Relaxed structures: P-4m2 AlInAs2(100) [zincblende (110)] on P63/mmc WSe2(0001)

4 cells of AlInAs2(100) on 10 of WSe2(0001), with [001] along [1-100]; the film is strained by −0.4% and −3.1% in the plane and +1.6% along its normal. The learned potential PET-MAD placed the film on the substrate, for up to three pairs of terminations. DFT then relaxed up to 6 Å on each side of the interface, with the rest of the substrate held and the rest of the film rigid, and the same atoms of each slab alone.

The interface (24 Al, 48 As, 24 In, 80 Se and 40 W atoms), relaxed in r2SCAN+rVV10:
216
Lattice="0 5.7146 0 -16.4966 0 0 0 0 64" pbc="T T F"
Se -14.841 0.946 7.093
Se -11.541 0.946 7.093
Se -8.242 0.946 7.093
Se -4.942 0.946 7.093
Se -1.643 0.946 7.093
Se -16.49 3.803 7.093
Se -13.191 3.803 7.093
Se -9.892 3.803 7.093
Se -6.592 3.803 7.093
Se -3.293 3.803 7.093
W -16.493 1.898 8.756
W -13.194 1.898 8.756
W -9.894 1.898 8.756
W -6.595 1.898 8.756
W -3.296 1.898 8.756
W -14.843 4.755 8.756
W -11.544 4.755 8.756
W -8.245 4.755 8.756
W -4.945 4.755 8.756
W -1.646 4.755 8.756
Se -14.843 0.945 10.417
Se -11.544 0.945 10.417
Se -8.245 0.945 10.417
Se -4.945 0.945 10.417
Se -1.646 0.945 10.417
Se -16.493 3.803 10.417
Se -13.193 3.803 10.417
Se -9.894 3.803 10.417
Se -6.595 3.803 10.417
Se -3.296 3.803 10.417
Se -13.197 1.905 13.733
Se -9.898 1.905 13.733
Se -6.599 1.905 13.733
Se -3.299 1.905 13.733
Se 0 1.905 13.733
Se -14.847 4.762 13.733
Se -11.548 4.762 13.733
Se -8.248 4.762 13.733
Se -4.949 4.762 13.733
Se -1.65 4.762 13.733
W -14.847 0.952 15.399
W -11.548 0.952 15.399
W -8.248 0.952 15.399
W -4.949 0.952 15.399
W -1.65 0.952 15.399
W -13.197 3.81 15.399
W -9.898 3.81 15.399
W -6.599 3.81 15.399
W -3.299 3.81 15.399
W 0 3.81 15.399
Se -13.197 1.905 17.065
Se -9.898 1.905 17.065
Se -6.599 1.905 17.065
Se -3.299 1.905 17.065
Se 0 1.905 17.065
Se -14.847 4.762 17.065
Se -11.548 4.762 17.065
Se -8.248 4.762 17.065
Se -4.949 4.762 17.065
Se -1.65 4.762 17.065
Se -14.847 0.952 20.274
Se -11.548 0.952 20.274
Se -8.248 0.952 20.274
Se -4.949 0.952 20.274
Se -1.65 0.952 20.274
Se -13.197 3.81 20.274
Se -9.898 3.81 20.274
Se -6.599 3.81 20.274
Se -3.299 3.81 20.274
Se 0 3.81 20.274
W -13.197 1.905 21.941
W -9.898 1.905 21.941
W -6.599 1.905 21.941
W -3.299 1.905 21.941
W 0 1.905 21.941
W -14.847 4.762 21.941
W -11.548 4.762 21.941
W -8.248 4.762 21.941
W -4.949 4.762 21.941
W -1.65 4.762 21.941
Se -14.847 0.952 23.607
Se -11.548 0.952 23.607
Se -8.248 0.952 23.607
Se -4.949 0.952 23.607
Se -1.65 0.952 23.607
Se -13.197 3.81 23.607
Se -9.898 3.81 23.607
Se -6.599 3.81 23.607
Se -3.299 3.81 23.607
Se 0 3.81 23.607
Se -16.493 0.004 26.81
Se -13.196 0.002 26.809
Se -8.246 2.84 26.801
Se -4.945 2.842 26.802
Se -14.845 2.86 26.812
Se -11.547 2.852 26.808
Se -1.645 2.855 26.81
Se -9.898 5.712 26.802
Se -6.596 5.708 26.797
Se -3.294 5.713 26.803
W -8.246 4.747 28.449
W -16.494 1.906 28.473
W -13.196 1.905 28.471
W -9.898 1.899 28.47
W -6.596 1.894 28.468
W -3.296 1.9 28.47
W -4.947 4.75 28.452
W -14.845 4.769 28.47
W -11.546 4.759 28.462
W -1.648 4.763 28.466
Se -0.002 0 30.139
Se -14.845 2.867 30.128
Se -11.549 2.86 30.132
Se -8.248 2.85 30.134
Se -4.945 2.853 30.134
Se -1.645 2.863 30.132
Se -13.187 5.713 30.136
Se -9.884 5.699 30.117
Se -6.599 5.689 30.108
Se -3.31 5.701 30.123
As -14.751 1.235 33.299
As -10.634 1.24 33.316
As -6.497 1.242 33.321
As -2.368 1.24 33.307
In -8.564 2.648 33.85
In -12.692 2.648 33.871
In -0.313 2.645 33.877
In -4.435 2.652 33.857
Al -14.746 0.196 35.522
Al -10.619 0.197 35.53
Al -6.498 0.2 35.531
Al -2.376 0.198 35.526
As -12.685 4.582 35.564
As -8.558 4.581 35.555
As -4.436 4.583 35.559
As -0.313 4.583 35.566
As -14.742 1.438 37.667
As -10.618 1.44 37.67
As -6.497 1.44 37.673
As -2.371 1.44 37.669
In -12.681 3.026 37.685
In -8.557 3.03 37.679
In -4.432 3.029 37.681
In -0.308 3.026 37.686
Al -14.746 0.17 39.773
Al -10.622 0.17 39.773
Al -6.498 0.17 39.773
Al -2.374 0.17 39.773
As -12.684 4.565 39.773
As -8.56 4.565 39.773
As -4.436 4.565 39.773
As -0.312 4.565 39.773
As -14.746 1.454 41.876
As -10.622 1.454 41.876
As -6.498 1.454 41.876
As -2.373 1.454 41.876
In -12.684 3.029 41.876
In -8.56 3.029 41.876
In -4.436 3.029 41.876
In -0.312 3.029 41.876
Al -14.746 0.17 43.979
Al -10.622 0.17 43.979
Al -6.498 0.17 43.979
Al -2.374 0.17 43.979
As -12.684 4.565 43.978
As -8.56 4.565 43.978
As -4.436 4.565 43.978
As -0.312 4.565 43.978
As -14.746 1.454 46.081
As -10.622 1.454 46.081
As -6.498 1.454 46.081
As -2.373 1.454 46.081
In -12.684 3.029 46.081
In -8.56 3.029 46.081
In -4.436 3.029 46.081
In -0.312 3.029 46.081
Al -14.746 0.17 48.184
Al -10.622 0.17 48.184
Al -6.498 0.17 48.184
Al -2.374 0.17 48.184
As -12.684 4.565 48.183
As -8.56 4.565 48.183
As -4.436 4.565 48.183
As -0.312 4.565 48.183
As -14.746 1.454 50.286
As -10.622 1.454 50.286
As -6.498 1.454 50.286
As -2.373 1.454 50.286
In -12.684 3.029 50.286
In -8.56 3.029 50.286
In -4.436 3.029 50.286
In -0.312 3.029 50.286
Al -14.747 0.151 52.356
Al -10.623 0.151 52.356
Al -6.499 0.151 52.356
Al -2.375 0.151 52.356
As -12.685 4.537 52.42
As -8.561 4.537 52.42
As -4.437 4.537 52.42
As -0.313 4.537 52.42
As -14.747 1.475 54.426
As -10.622 1.475 54.426
As -6.498 1.475 54.426
As -2.374 1.475 54.426
In -12.684 3.066 54.623
In -8.559 3.066 54.623
In -4.435 3.066 54.623
In -0.311 3.066 54.623
Al -14.75 5.483 56.147
Al -10.626 5.483 56.147
Al -6.501 5.483 56.147
Al -2.377 5.483 56.147
As -12.688 4.412 56.907
As -8.564 4.412 56.907
As -4.439 4.412 56.907
As -0.315 4.412 56.907

The strained slab of P-4m2 AlInAs2(100) [zincblende (110)] alone (24 Al, 48 As and 24 In atoms), relaxed in r2SCAN+rVV10:
96
Lattice="0 5.7146 0 -16.4966 0 0 0 0 38.4" pbc="T T F"
As -14.749 1.209 7.384
As -10.625 1.209 7.384
As -6.501 1.209 7.384
As -2.377 1.209 7.384
In -12.687 2.589 8.036
In -8.563 2.589 8.036
In -4.439 2.589 8.036
In -0.315 2.589 8.036
Al -14.746 0.169 9.612
Al -10.622 0.169 9.612
Al -6.498 0.169 9.612
Al -2.374 0.169 9.612
As -12.684 4.562 9.69
As -8.56 4.562 9.69
As -4.436 4.562 9.69
As -0.312 4.562 9.69
As -14.743 1.424 11.766
As -10.619 1.424 11.766
As -6.495 1.424 11.766
As -2.371 1.424 11.766
In -12.681 3.012 11.807
In -8.557 3.012 11.807
In -4.433 3.012 11.807
In -0.308 3.012 11.807
Al -14.746 0.17 13.882
Al -10.622 0.17 13.882
Al -6.498 0.17 13.882
Al -2.374 0.17 13.882
As -12.684 4.565 13.882
As -8.56 4.565 13.882
As -4.436 4.565 13.882
As -0.312 4.565 13.882
As -14.746 1.454 15.985
As -10.622 1.454 15.985
As -6.498 1.454 15.985
As -2.373 1.454 15.985
In -12.684 3.029 15.984
In -8.56 3.029 15.984
In -4.436 3.029 15.984
In -0.312 3.029 15.984
Al -14.746 0.17 18.087
Al -10.622 0.17 18.087
Al -6.498 0.17 18.087
Al -2.374 0.17 18.087
As -12.684 4.565 18.087
As -8.56 4.565 18.087
As -4.436 4.565 18.087
As -0.312 4.565 18.087
As -14.746 1.454 20.19
As -10.622 1.454 20.19
As -6.498 1.454 20.19
As -2.373 1.454 20.19
In -12.684 3.029 20.19
In -8.56 3.029 20.19
In -4.436 3.029 20.19
In -0.312 3.029 20.19
Al -14.746 0.17 22.293
Al -10.622 0.17 22.293
Al -6.498 0.17 22.293
Al -2.374 0.17 22.293
As -12.684 4.565 22.292
As -8.56 4.565 22.292
As -4.436 4.565 22.292
As -0.312 4.565 22.292
As -14.746 1.454 24.395
As -10.622 1.454 24.395
As -6.498 1.454 24.395
As -2.373 1.454 24.395
In -12.684 3.029 24.395
In -8.56 3.029 24.395
In -4.436 3.029 24.395
In -0.312 3.029 24.395
Al -14.747 0.151 26.465
Al -10.623 0.151 26.465
Al -6.499 0.151 26.465
Al -2.375 0.151 26.465
As -12.685 4.537 26.529
As -8.561 4.537 26.529
As -4.437 4.537 26.529
As -0.313 4.537 26.529
As -14.747 1.475 28.535
As -10.622 1.475 28.535
As -6.498 1.475 28.535
As -2.374 1.475 28.535
In -12.684 3.066 28.732
In -8.559 3.066 28.732
In -4.435 3.066 28.732
In -0.311 3.066 28.732
Al -14.75 5.483 30.256
Al -10.626 5.483 30.256
Al -6.501 5.483 30.256
Al -2.377 5.483 30.256
As -12.688 4.412 31.016
As -8.564 4.412 31.016
As -4.439 4.412 31.016
As -0.315 4.412 31.016

The interface (24 Al, 48 As, 24 In, 80 Se and 40 W atoms), relaxed in r2SCAN+rVV10:
216
Lattice="0 5.7146 0 -16.4966 0 0 0 0 64" pbc="T T F"
Se -14.841 0.946 7.07
Se -11.541 0.946 7.07
Se -8.242 0.946 7.07
Se -4.942 0.946 7.07
Se -1.643 0.946 7.07
Se -16.49 3.803 7.07
Se -13.191 3.803 7.07
Se -9.892 3.803 7.07
Se -6.592 3.803 7.07
Se -3.293 3.803 7.07
W -16.493 1.898 8.734
W -13.194 1.898 8.734
W -9.894 1.898 8.734
W -6.595 1.898 8.734
W -3.296 1.898 8.734
W -14.843 4.755 8.734
W -11.544 4.755 8.734
W -8.245 4.755 8.734
W -4.945 4.755 8.734
W -1.646 4.755 8.734
Se -14.843 0.945 10.394
Se -11.544 0.945 10.394
Se -8.245 0.945 10.394
Se -4.945 0.945 10.394
Se -1.646 0.945 10.394
Se -16.493 3.803 10.394
Se -13.193 3.803 10.394
Se -9.894 3.803 10.394
Se -6.595 3.803 10.394
Se -3.296 3.803 10.394
Se -13.197 1.905 13.71
Se -9.898 1.905 13.71
Se -6.599 1.905 13.71
Se -3.299 1.905 13.71
Se 0 1.905 13.71
Se -14.847 4.762 13.71
Se -11.548 4.762 13.71
Se -8.248 4.762 13.71
Se -4.949 4.762 13.71
Se -1.65 4.762 13.71
W -14.847 0.952 15.377
W -11.548 0.952 15.377
W -8.248 0.952 15.377
W -4.949 0.952 15.377
W -1.65 0.952 15.377
W -13.197 3.81 15.377
W -9.898 3.81 15.377
W -6.599 3.81 15.377
W -3.299 3.81 15.377
W 0 3.81 15.377
Se -13.197 1.905 17.043
Se -9.898 1.905 17.043
Se -6.599 1.905 17.043
Se -3.299 1.905 17.043
Se 0 1.905 17.043
Se -14.847 4.762 17.043
Se -11.548 4.762 17.043
Se -8.248 4.762 17.043
Se -4.949 4.762 17.043
Se -1.65 4.762 17.043
Se -14.847 0.952 20.252
Se -11.548 0.952 20.252
Se -8.248 0.952 20.252
Se -4.949 0.952 20.252
Se -1.65 0.952 20.252
Se -13.197 3.81 20.252
Se -9.898 3.81 20.252
Se -6.599 3.81 20.252
Se -3.299 3.81 20.252
Se 0 3.81 20.252
W -13.197 1.905 21.918
W -9.898 1.905 21.918
W -6.599 1.905 21.918
W -3.299 1.905 21.918
W 0 1.905 21.918
W -14.847 4.762 21.918
W -11.548 4.762 21.918
W -8.248 4.762 21.918
W -4.949 4.762 21.918
W -1.65 4.762 21.918
Se -14.847 0.952 23.584
Se -11.548 0.952 23.584
Se -8.248 0.952 23.584
Se -4.949 0.952 23.584
Se -1.65 0.952 23.584
Se -13.197 3.81 23.584
Se -9.898 3.81 23.584
Se -6.599 3.81 23.584
Se -3.299 3.81 23.584
Se 0 3.81 23.584
Se -9.899 0.005 26.819
Se -6.6 0.012 26.82
Se -3.302 0.004 26.819
Se -14.848 2.859 26.805
Se -11.549 2.864 26.809
Se -8.249 2.871 26.813
Se -4.951 2.87 26.813
Se -1.652 2.863 26.808
Se -13.198 5.707 26.817
Se -0.002 5.706 26.817
W -13.199 1.903 28.465
W -9.9 1.917 28.474
W -6.6 1.924 28.477
W -3.3 1.916 28.473
W -0.001 1.902 28.465
W -14.848 4.755 28.484
W -11.547 4.761 28.483
W -8.249 4.77 28.483
W -4.951 4.769 28.483
W -1.653 4.761 28.483
Se -13.196 0.004 30.146
Se -9.896 0.016 30.141
Se -6.6 0.023 30.137
Se -3.304 0.015 30.141
Se -0.004 0.003 30.146
Se -14.849 2.841 30.13
Se -1.642 2.85 30.137
Se -11.558 2.851 30.138
Se -8.254 2.865 30.15
Se -4.945 2.864 30.149
As -14.812 4.307 33.341
As -10.681 4.297 33.331
As -6.564 4.292 33.323
As -2.447 4.299 33.331
Al -12.745 5.38 34.072
Al -8.622 5.378 34.078
Al -4.506 5.38 34.077
Al -0.382 5.381 34.071
In -14.812 2.954 35.614
In -10.69 2.954 35.614
In -6.563 2.957 35.614
In -2.436 2.956 35.614
As -12.75 1.366 35.8
As -8.624 1.367 35.801
As -4.502 1.369 35.801
As -0.378 1.366 35.8
As -14.812 4.424 37.811
As -10.687 4.424 37.811
As -6.563 4.426 37.811
As -2.44 4.425 37.811
Al -12.75 0.043 37.879
Al -8.626 0.044 37.88
Al -4.501 0.045 37.879
Al -0.378 0.043 37.879
As -12.75 1.345 39.952
As -8.626 1.345 39.952
As -4.501 1.345 39.952
As -0.377 1.345 39.952
In -14.812 2.919 39.951
In -10.688 2.919 39.951
In -6.564 2.919 39.951
In -2.439 2.919 39.951
Al -12.75 0.06 42.054
Al -8.626 0.06 42.054
Al -4.502 0.06 42.054
Al -0.378 0.06 42.054
As -14.812 4.455 42.054
As -10.688 4.455 42.054
As -6.564 4.455 42.054
As -2.439 4.455 42.054
As -12.75 1.345 44.157
As -8.626 1.345 44.157
As -4.501 1.345 44.157
As -0.377 1.345 44.157
In -14.812 2.919 44.157
In -10.688 2.919 44.157
In -6.564 2.919 44.157
In -2.439 2.919 44.157
Al -12.75 0.06 46.26
Al -8.626 0.06 46.26
Al -4.502 0.06 46.26
Al -0.378 0.06 46.26
As -14.812 4.455 46.259
As -10.688 4.455 46.259
As -6.564 4.455 46.259
As -2.439 4.455 46.259
As -12.75 1.345 48.362
As -8.626 1.345 48.362
As -4.501 1.345 48.362
As -0.377 1.345 48.362
In -14.812 2.919 48.362
In -10.688 2.919 48.362
In -6.564 2.919 48.362
In -2.439 2.919 48.362
Al -12.75 0.06 50.465
Al -8.626 0.06 50.465
Al -4.502 0.06 50.465
Al -0.378 0.06 50.465
As -14.812 4.455 50.464
As -10.688 4.455 50.464
As -6.564 4.455 50.464
As -2.439 4.455 50.464
In -14.809 2.903 52.539
In -10.684 2.903 52.539
In -6.56 2.903 52.539
In -2.436 2.903 52.539
As -12.747 1.315 52.581
As -8.623 1.315 52.581
As -4.499 1.315 52.581
As -0.375 1.315 52.581
Al -12.749 0.06 54.735
Al -8.625 0.06 54.735
Al -4.501 0.06 54.735
Al -0.377 0.06 54.735
As -14.812 4.452 54.656
As -10.688 4.452 54.656
As -6.564 4.452 54.656
As -2.439 4.452 54.656
In -14.814 2.479 56.31
In -10.69 2.479 56.31
In -6.566 2.479 56.31
In -2.442 2.479 56.31
As -12.752 1.099 56.963
As -8.628 1.099 56.963
As -4.504 1.099 56.963
As -0.38 1.099 56.963

The strained slab of P-4m2 AlInAs2(100) [zincblende (110)] alone (24 Al, 48 As and 24 In atoms), relaxed in r2SCAN+rVV10:
96
Lattice="0 5.7146 0 -16.4966 0 0 0 0 38.4" pbc="T T F"
As -14.816 4.293 7.386
As -10.691 4.29 7.384
As -6.567 4.29 7.384
As -2.444 4.291 7.383
Al -12.753 5.362 8.145
Al -8.629 5.362 8.146
Al -4.506 5.363 8.145
Al -0.382 5.364 8.145
In -14.811 2.946 9.669
In -10.687 2.946 9.669
In -6.563 2.946 9.669
In -2.439 2.946 9.668
As -12.75 1.353 9.866
As -8.626 1.353 9.866
As -4.502 1.353 9.865
As -0.377 1.354 9.865
Al -12.751 0.03 11.936
Al -8.627 0.03 11.937
Al -4.503 0.03 11.936
Al -0.379 0.031 11.936
As -14.813 4.416 11.873
As -10.689 4.416 11.872
As -6.566 4.416 11.872
As -2.441 4.416 11.872
As -12.75 1.333 14.006
As -8.626 1.333 14.006
As -4.502 1.333 14.006
As -0.377 1.333 14.006
In -14.812 2.908 14.005
In -10.688 2.908 14.005
In -6.564 2.908 14.005
In -2.44 2.908 14.005
Al -12.75 0.049 16.108
Al -8.626 0.049 16.108
Al -4.502 0.049 16.108
Al -0.378 0.049 16.108
As -14.812 4.444 16.108
As -10.688 4.444 16.108
As -6.564 4.444 16.108
As -2.44 4.444 16.108
As -12.75 1.333 18.211
As -8.626 1.333 18.211
As -4.502 1.333 18.211
As -0.377 1.333 18.211
In -14.812 2.908 18.21
In -10.688 2.908 18.21
In -6.564 2.908 18.21
In -2.44 2.908 18.21
Al -12.75 0.049 20.314
Al -8.626 0.049 20.314
Al -4.502 0.049 20.314
Al -0.378 0.049 20.314
As -14.812 4.444 20.313
As -10.688 4.444 20.313
As -6.564 4.444 20.313
As -2.44 4.444 20.313
As -12.75 1.333 22.416
As -8.626 1.333 22.416
As -4.502 1.333 22.416
As -0.377 1.333 22.416
In -14.812 2.908 22.416
In -10.688 2.908 22.416
In -6.564 2.908 22.416
In -2.44 2.908 22.416
Al -12.75 0.049 24.519
Al -8.626 0.049 24.519
Al -4.502 0.049 24.519
Al -0.378 0.049 24.519
As -14.812 4.444 24.518
As -10.688 4.444 24.518
As -6.564 4.444 24.518
As -2.44 4.444 24.518
As -12.747 1.303 26.635
As -8.623 1.303 26.635
As -4.499 1.303 26.635
As -0.375 1.303 26.635
In -14.809 2.891 26.593
In -10.685 2.891 26.593
In -6.561 2.891 26.593
In -2.436 2.891 26.593
As -14.812 4.441 28.71
As -10.688 4.441 28.71
As -6.564 4.441 28.71
As -2.44 4.441 28.71
Al -12.75 0.048 28.789
Al -8.626 0.048 28.789
Al -4.501 0.048 28.789
Al -0.377 0.048 28.789
In -14.815 2.468 30.364
In -10.691 2.468 30.364
In -6.566 2.468 30.364
In -2.442 2.468 30.364
As -12.752 1.088 31.017
As -8.628 1.088 31.017
As -4.504 1.088 31.017
As -0.38 1.088 31.017
